Relaxed structures: ZrO

Films of ZrO with (10-11) faces were cut to different thicknesses. Each has the bulk's composition, and bare surfaces. The in-plane lattice was held at the bulk's, and all atoms relaxed.

The (10-11) surface of ZrO (P-62m), 5.2 Å film, relaxed in r2SCAN:
12
Lattice="5.2843 0 0 -2.6422 5.5801 0 0 0 17.7085" pbc="T T F"
O -0.988 3.484 6.654
Zr -0.088 5.239 7.158
O 2.138 1.801 7.548
Zr 0.014 1.93 7.587
Zr 2.626 3.947 7.957
O 4.224 0.374 8.614
O -1.06 5.087 9.095
Zr 2.626 1.514 9.751
Zr 0.014 3.531 10.122
O 2.138 3.66 10.16
Zr -0.088 0.222 10.551
O 4.297 1.977 11.055

The (10-11) surface of ZrO (P-62m), 5.2 Å film, relaxed in PBEsol:
12
Lattice="5.2497 0 0 -2.6249 5.5387 0 0 0 17.7085" pbc="T T F"
O -0.989 3.467 6.666
Zr -0.089 5.214 7.185
O 2.132 1.798 7.525
Zr 0.018 1.924 7.59
Zr 2.608 3.913 7.987
O 4.194 0.372 8.601
O -1.056 5.049 9.107
Zr 2.608 1.507 9.721
Zr 0.018 3.497 10.118
O 2.132 3.622 10.184
Zr -0.089 0.207 10.523
O 4.261 1.953 11.042

The (10-11) surface of ZrO (P-62m), 7.8 Å film, relaxed in r2SCAN:
18
Lattice="5.2843 0 0 -2.6422 5.5801 0 0 0 20.3053" pbc="T T F"
O -0.984 3.476 6.664
Zr -0.076 5.231 7.126
O 2.132 1.811 7.547
Zr 0.007 1.917 7.593
Zr 2.621 3.954 7.942
O 4.216 0.337 8.596
O -1.064 5.138 9.074
Zr 2.645 1.48 9.72
Zr 0.003 3.641 10.153
O 2.139 3.641 10.153
Zr 0.003 0.221 10.585
O 4.22 2.143 11.232
O 1.574 1.364 11.709
Zr 2.621 3.327 12.363
Zr 0.007 5.364 12.712
O 2.132 5.47 12.758
Zr -0.076 2.05 13.179
O -0.984 3.806 13.641

The (10-11) surface of ZrO (P-62m), 7.8 Å film, relaxed in PBEsol:
18
Lattice="5.2497 0 0 -2.6249 5.5387 0 0 0 20.3053" pbc="T T F"
O -0.979 3.468 6.684
Zr -0.074 5.216 7.16
O 2.122 1.817 7.555
Zr 0.006 1.912 7.603
Zr 2.608 3.93 7.974
O 4.187 0.345 8.606
O -1.059 5.111 9.088
Zr 2.624 1.472 9.722
Zr 0.003 3.614 10.153
O 2.129 3.614 10.153
Zr -0.001 0.217 10.583
O 4.19 2.117 11.218
O 1.562 1.344 11.699
Zr 2.608 3.297 12.331
Zr 0.006 5.316 12.702
O 2.122 5.411 12.751
Zr -0.074 2.012 13.145
O -0.979 3.759 13.621

The (10-11) surface of ZrO (P-62m), 10.4 Å film, relaxed in r2SCAN:
24
Lattice="5.2843 0 0 -2.6422 5.5801 0 0 0 22.902" pbc="T T F"
O -0.985 3.472 6.655
Zr -0.08 5.227 7.121
O 2.133 1.807 7.529
Zr 0.007 1.915 7.585
Zr 2.62 3.949 7.931
O 4.22 0.336 8.588
O -1.064 5.131 9.066
Zr 2.645 1.479 9.701
O 2.142 3.652 10.139
Zr 0.002 3.642 10.155
Zr 0.002 0.224 10.572
O 4.211 2.109 11.205
O 1.569 1.412 11.697
Zr 2.644 3.298 12.33
Zr 0.002 5.46 12.747
O 2.142 5.45 12.763
Zr 0.003 2.043 13.201
O -1.064 3.971 13.836
O 1.577 3.185 14.314
Zr 2.62 5.153 14.971
Zr 2.649 1.607 15.317
O -0.509 1.714 15.373
Zr -0.08 3.874 15.781
O 1.657 0.05 16.247

The (10-11) surface of ZrO (P-62m), 10.4 Å film, relaxed in PBEsol:
24
Lattice="5.2497 0 0 -2.6249 5.5387 0 0 0 22.902" pbc="T T F"
O -0.981 3.468 6.688
Zr -0.077 5.215 7.166
O 2.123 1.818 7.552
Zr 0.006 1.914 7.608
Zr 2.606 3.931 7.971
O 4.191 0.344 8.608
O -1.059 5.107 9.089
Zr 2.625 1.475 9.715
Zr 0.001 3.62 10.164
O 2.132 3.63 10.154
Zr 0.002 0.226 10.58
O 4.181 2.093 11.208
O 1.556 1.402 11.694
Zr 2.627 3.27 12.322
Zr 0.001 5.414 12.738
O 2.132 5.405 12.748
Zr 0 2.021 13.187
O -1.059 3.928 13.813
O 1.567 3.151 14.294
Zr 2.606 5.103 14.931
Zr 2.631 1.581 15.294
O -0.502 1.678 15.35
Zr -0.077 3.819 15.736
O 1.644 0.028 16.214
